Relaxed structures from a DFT study of Be in place of Al at the 180° domain wall on (21-30) in wurtzite AlN

They can include metastable forms and reference structures, such as a clean host or a free molecule. Learned potentials proposed many of the starting structures, and made any amorphous part.

The defect with the wall at one place (Al107BeN108, charge -1), relaxed in r2SCAN+rVV10:
216
Lattice="9.9454 0 0 0 8.2116 0 -0.0002 2.931 27.5021" pbc="T T T"
N 2.642 0.24 0.375
N 7.615 0.24 0.375
Al 4.558 0.253 0.382
Al 9.53 0.253 0.383
N 0.155 1.986 0.717
Al 2.071 1.971 0.72
N 5.128 1.985 0.716
Al 7.044 1.972 0.72
N 2.638 5.526 1.397
Al 4.558 5.529 1.409
N 7.611 5.526 1.397
Al 9.531 5.53 1.409
N 0.168 7.28 1.714
Al 2.056 7.273 1.707
N 5.141 7.28 1.713
Al 7.028 7.273 1.707
N 2.652 2.589 2.391
Al 4.543 2.588 2.39
N 7.624 2.589 2.391
Al 9.516 2.588 2.391
N 0.166 4.343 2.733
Al 2.058 4.347 2.73
N 5.138 4.342 2.731
Al 7.031 4.347 2.729
N 2.647 7.866 3.403
Al 4.544 7.868 3.414
N 7.62 7.866 3.402
Al 9.517 7.869 3.415
N 0.161 1.416 3.746
N 5.134 1.415 3.744
Al 2.059 1.413 3.753
Al 7.033 1.413 3.752
N 2.647 4.93 4.423
Al 4.545 4.93 4.433
N 7.621 4.93 4.422
Al 9.518 4.931 4.435
N 0.161 6.692 4.76
Al 2.061 6.692 4.766
N 5.134 6.691 4.758
Al 7.034 6.692 4.765
N 2.648 1.999 5.439
Al 4.546 1.999 5.447
N 7.621 1.999 5.438
Al 9.52 2 5.45
N 0.162 3.76 5.782
Al 2.06 3.759 5.789
N 5.135 3.759 5.778
Al 7.034 3.759 5.787
N 2.649 7.277 6.453
Al 4.547 7.277 6.463
N 7.622 7.277 6.452
Al 9.52 7.278 6.466
N 0.162 0.827 6.796
Al 2.06 0.826 6.805
N 5.136 0.825 6.792
Al 7.035 0.826 6.804
N 2.649 4.344 7.473
Al 4.547 4.344 7.483
N 7.623 4.345 7.47
Al 9.521 4.344 7.492
N 0.164 6.107 7.81
Al 2.061 6.105 7.822
N 5.137 6.104 7.807
Al 7.036 6.104 7.82
N 2.651 1.411 8.487
Al 4.549 1.411 8.499
N 7.624 1.411 8.486
Al 9.524 1.414 8.507
N 0.164 3.172 8.834
Al 2.06 3.171 8.844
N 5.139 3.17 8.824
Al 7.039 3.172 8.84
N 2.653 6.692 9.503
Al 4.55 6.691 9.515
N 7.624 6.692 9.5
Al 9.524 6.693 9.523
N 5.14 8.449 9.841
N 0.165 8.453 9.849
Al 2.06 8.453 9.859
Al 7.04 8.452 9.856
N 2.656 3.753 10.524
Al 4.554 3.75 10.535
N 7.628 3.76 10.514
Al 9.529 3.744 10.57
N 0.171 5.515 10.852
Al 2.063 5.512 10.868
N 5.141 5.515 10.854
Al 7.041 5.514 10.866
N 2.655 9.04 11.54
Al 4.555 9.043 11.547
N 7.628 9.031 11.536
Al 9.531 9.06 11.573
N 0.148 2.594 11.918
Al 2.022 2.59 11.898
N 5.163 2.583 11.871
Al 7.079 2.592 11.901
N 7.627 6.102 12.545
N 2.656 6.092 12.554
Al 4.554 6.096 12.559
Al 9.53 6.066 12.569
N 0.169 7.842 12.888
Al 2.06 7.851 12.886
N 5.139 7.858 12.89
Al 7.041 7.856 12.888
N 2.685 3.171 13.561
Al 4.566 3.167 13.569
N 7.683 3.176 13.561
Be 9.492 3.165 13.572
N 0.148 4.868 13.89
Al 2.018 4.897 13.899
N 5.165 4.923 13.901
Al 7.074 4.899 13.899
N 7.633 8.444 14.58
N 2.658 8.457 14.578
Al 4.547 8.465 14.586
Al 9.523 8.485 14.571
N 0.121 2.024 14.852
Al 2.021 1.998 14.85
N 5.159 1.986 14.889
Al 7.104 2.006 14.867
Al 9.534 5.52 15.534
N 2.644 5.529 15.566
Al 4.561 5.541 15.557
N 7.614 5.533 15.581
N 0.153 7.269 15.904
Al 2.065 7.261 15.89
N 5.129 7.274 15.915
Al 7.049 7.263 15.898
Al 0.232 2.6 16.62
N 2.158 2.585 16.653
Al 5.243 2.595 16.652
N 7.152 2.59 16.674
Al 2.737 4.311 16.987
N 4.656 4.324 17.002
Al 7.723 4.321 16.998
N 9.63 4.333 17.009
Al 0.251 7.872 17.672
N 2.173 7.87 17.682
Al 5.226 7.875 17.683
N 7.145 7.873 17.69
Al 2.751 9.621 17.967
N 4.643 9.625 17.997
Al 7.734 9.618 17.983
N 9.618 9.624 17.994
Al 0.272 4.933 18.66
N 2.163 4.934 18.677
Al 5.242 4.932 18.66
N 7.132 4.937 18.683
Al 2.754 6.692 18.998
N 4.647 6.687 19.019
Al 7.729 6.692 19.003
N 9.621 6.688 19.019
Al 0.27 10.213 19.677
N 2.168 10.21 19.688
Al 5.241 10.213 19.683
N 7.138 10.211 19.694
Al 2.754 3.757 20.019
N 4.652 3.76 20.032
Al 7.728 3.758 20.023
N 9.626 3.76 20.033
Al 0.27 7.277 20.701
N 2.167 7.275 20.709
Al 5.242 7.276 20.703
N 7.139 7.276 20.712
Al 2.753 9.037 21.033
N 4.653 9.037 21.047
Al 7.727 9.037 21.038
N 9.627 9.038 21.046
Al 0.269 4.343 21.716
N 2.167 4.344 21.724
Al 5.242 4.343 21.717
N 7.14 4.344 21.726
Al 2.755 6.104 22.056
N 4.654 6.103 22.066
Al 7.728 6.104 22.057
N 9.627 6.104 22.065
Al 0.268 9.623 22.735
N 2.168 9.622 22.741
Al 5.241 9.622 22.736
N 7.141 9.622 22.744
Al 2.757 3.171 23.07
N 4.654 3.172 23.081
Al 7.73 3.172 23.071
N 9.627 3.172 23.081
Al 0.27 6.69 23.752
N 2.168 6.687 23.758
Al 5.242 6.689 23.752
N 7.141 6.687 23.759
Al 2.757 8.446 24.088
N 4.655 8.448 24.099
Al 7.73 8.446 24.089
N 9.628 8.449 24.099
Al 0.271 3.755 24.774
N 2.163 3.76 24.771
Al 5.244 3.755 24.774
N 7.136 3.76 24.772
Al 2.759 5.514 25.113
N 4.65 5.513 25.112
Al 7.732 5.514 25.114
N 9.623 5.513 25.112
Al 0.273 9.041 25.796
N 2.161 9.034 25.789
Al 5.246 9.041 25.796
N 7.133 9.034 25.79
Al 2.743 10.784 26.095
N 4.663 10.788 26.105
Al 7.716 10.784 26.095
N 9.636 10.788 26.106
Al 0.258 6.131 26.784
N 2.174 6.117 26.787
Al 5.23 6.131 26.784
N 7.146 6.117 26.787
Al 2.744 7.85 27.121
Al 7.717 7.85 27.121
N 4.659 7.862 27.127
N 9.632 7.863 27.128

The defect with the wall at one place (Al107BeN108, charge -1), relaxed in r2SCAN+rVV10:
216
Lattice="9.9454 0 0 0 8.2116 0 -0.0002 2.931 27.5021" pbc="T T T"
N 2.642 0.24 0.375
N 7.615 0.24 0.375
Al 4.557 0.253 0.382
Al 9.53 0.253 0.383
N 0.154 1.986 0.716
Al 2.07 1.972 0.72
N 5.127 1.986 0.716
Al 7.043 1.972 0.72
N 2.637 5.526 1.398
Al 4.558 5.529 1.409
N 7.61 5.526 1.397
Al 9.531 5.53 1.409
N 0.168 7.28 1.714
Al 2.055 7.273 1.708
N 5.14 7.28 1.713
Al 7.028 7.273 1.707
N 2.651 2.589 2.391
Al 4.542 2.588 2.39
N 7.624 2.589 2.39
Al 9.515 2.588 2.391
N 0.165 4.343 2.733
Al 2.057 4.347 2.73
N 5.138 4.342 2.731
Al 7.03 4.347 2.729
N 2.646 7.866 3.403
Al 4.544 7.868 3.414
N 7.619 7.866 3.402
Al 9.516 7.869 3.415
N 0.161 1.416 3.746
N 5.133 1.416 3.744
Al 2.059 1.413 3.753
Al 7.032 1.413 3.752
N 2.647 4.93 4.423
Al 4.544 4.93 4.433
N 7.62 4.93 4.422
Al 9.518 4.931 4.435
N 0.161 6.692 4.76
Al 2.06 6.692 4.767
N 5.134 6.691 4.758
Al 7.034 6.692 4.766
N 2.648 1.999 5.439
Al 4.546 1.999 5.447
N 7.621 1.999 5.438
Al 9.519 2 5.45
N 0.161 3.76 5.782
Al 2.059 3.759 5.79
N 5.135 3.759 5.778
Al 7.034 3.759 5.787
N 2.649 7.277 6.454
Al 4.547 7.277 6.464
N 7.621 7.277 6.452
Al 9.52 7.278 6.467
N 0.162 0.827 6.795
Al 2.06 0.826 6.805
N 5.136 0.825 6.792
Al 7.035 0.826 6.803
N 2.649 4.344 7.474
Al 4.547 4.344 7.484
N 7.622 4.344 7.47
Al 9.521 4.344 7.493
N 0.163 6.107 7.811
Al 2.061 6.105 7.823
N 5.137 6.104 7.808
Al 7.036 6.104 7.82
N 2.652 1.412 8.487
Al 4.549 1.412 8.498
N 7.624 1.412 8.485
Al 9.523 1.414 8.507
N 0.164 3.172 8.836
Al 2.06 3.171 8.846
N 5.139 3.17 8.825
Al 7.039 3.172 8.841
N 2.653 6.692 9.504
Al 4.55 6.69 9.515
N 7.624 6.691 9.5
Al 9.524 6.693 9.523
N 5.14 8.449 9.839
N 0.165 8.454 9.848
Al 2.06 8.453 9.858
Al 7.04 8.452 9.854
N 2.655 3.753 10.526
Al 4.554 3.751 10.536
N 7.628 3.76 10.515
Al 9.529 3.745 10.571
N 0.171 5.516 10.853
Al 2.064 5.512 10.869
N 5.141 5.515 10.856
Al 7.042 5.514 10.866
N 2.656 9.04 11.537
Al 4.554 9.043 11.544
N 7.629 9.031 11.532
Al 9.53 9.061 11.57
N 0.147 2.595 11.922
Al 2.023 2.588 11.904
N 5.163 2.581 11.871
Al 7.08 2.59 11.903
N 7.628 6.103 12.546
N 2.656 6.095 12.556
Al 4.556 6.096 12.563
Al 9.531 6.066 12.572
N 0.17 7.844 12.884
Al 2.061 7.857 12.887
N 5.141 7.861 12.886
Al 7.043 7.859 12.886
N 2.683 3.166 13.565
Al 4.569 3.169 13.564
N 7.675 3.167 13.565
Be 9.496 3.171 13.562
N 0.144 4.87 13.893
Al 2.02 4.896 13.892
N 5.162 4.926 13.906
Al 7.078 4.897 13.893
N 7.632 8.448 14.576
N 2.659 8.459 14.577
Al 4.551 8.456 14.582
Al 9.528 8.479 14.567
N 0.149 2.02 14.874
Al 2.018 2.008 14.895
N 5.165 1.99 14.917
Al 7.073 2.01 14.893
N 2.658 5.512 15.587
Al 4.546 5.519 15.588
N 7.633 5.517 15.6
Al 9.523 5.497 15.562
N 0.15 7.262 15.896
Al 2.067 7.261 15.882
N 5.128 7.266 15.908
Al 7.054 7.264 15.89
Al 9.53 2.616 16.533
N 2.644 2.598 16.581
Al 4.561 2.609 16.57
N 7.613 2.601 16.595
N 0.157 4.342 16.931
Al 2.067 4.328 16.909
N 5.129 4.342 16.931
Al 7.047 4.331 16.913
Al 0.252 7.875 17.662
N 2.168 7.862 17.676
Al 5.231 7.878 17.674
N 7.144 7.868 17.683
Al 2.738 9.596 18.003
N 4.654 9.607 18.02
Al 7.724 9.6 18.007
N 9.635 9.611 18.008
Al 0.253 4.941 18.694
N 2.175 4.939 18.702
Al 5.226 4.942 18.699
N 7.145 4.941 18.706
Al 2.756 6.686 18.994
N 4.644 6.693 19.018
Al 7.732 6.686 18.997
N 9.618 6.693 19.016
Al 0.27 10.212 19.67
N 2.162 10.213 19.692
Al 5.244 10.212 19.678
N 7.135 10.214 19.695
Al 2.755 3.758 20.016
N 4.647 3.754 20.035
Al 7.729 3.759 20.017
N 9.62 3.755 20.034
Al 0.27 7.282 20.699
N 2.167 7.279 20.707
Al 5.242 7.281 20.702
N 7.139 7.279 20.709
Al 2.754 9.038 21.038
N 4.653 9.04 21.05
Al 7.728 9.038 21.04
N 9.626 9.041 21.047
Al 0.269 4.343 21.719
N 2.167 4.342 21.725
Al 5.242 4.342 21.72
N 7.139 4.343 21.726
Al 2.753 6.104 22.052
N 4.653 6.103 22.063
Al 7.727 6.104 22.053
N 9.626 6.104 22.062
Al 0.268 9.623 22.736
N 2.167 9.623 22.743
Al 5.24 9.623 22.738
N 7.14 9.623 22.744
Al 2.756 3.172 23.071
N 4.653 3.172 23.082
Al 7.729 3.173 23.072
N 9.626 3.173 23.082
Al 0.269 6.69 23.75
N 2.167 6.687 23.757
Al 5.242 6.69 23.751
N 7.14 6.687 23.757
Al 2.757 8.446 24.088
N 4.654 8.448 24.1
Al 7.73 8.446 24.089
N 9.627 8.449 24.099
Al 0.27 3.756 24.775
N 2.163 3.76 24.772
Al 5.243 3.756 24.775
N 7.135 3.76 24.772
Al 2.758 5.515 25.112
N 4.649 5.513 25.112
Al 7.731 5.515 25.113
N 9.622 5.514 25.111
Al 0.272 9.041 25.796
N 2.16 9.034 25.789
Al 5.245 9.041 25.796
N 7.133 9.034 25.789
Al 2.742 10.784 26.095
N 4.663 10.788 26.106
Al 7.715 10.784 26.095
N 9.636 10.788 26.106
Al 0.257 6.131 26.783
N 2.173 6.117 26.787
Al 5.23 6.131 26.783
N 7.146 6.117 26.787
Al 2.743 7.85 27.121
Al 7.716 7.85 27.121
N 4.658 7.863 27.128
N 9.631 7.863 27.128
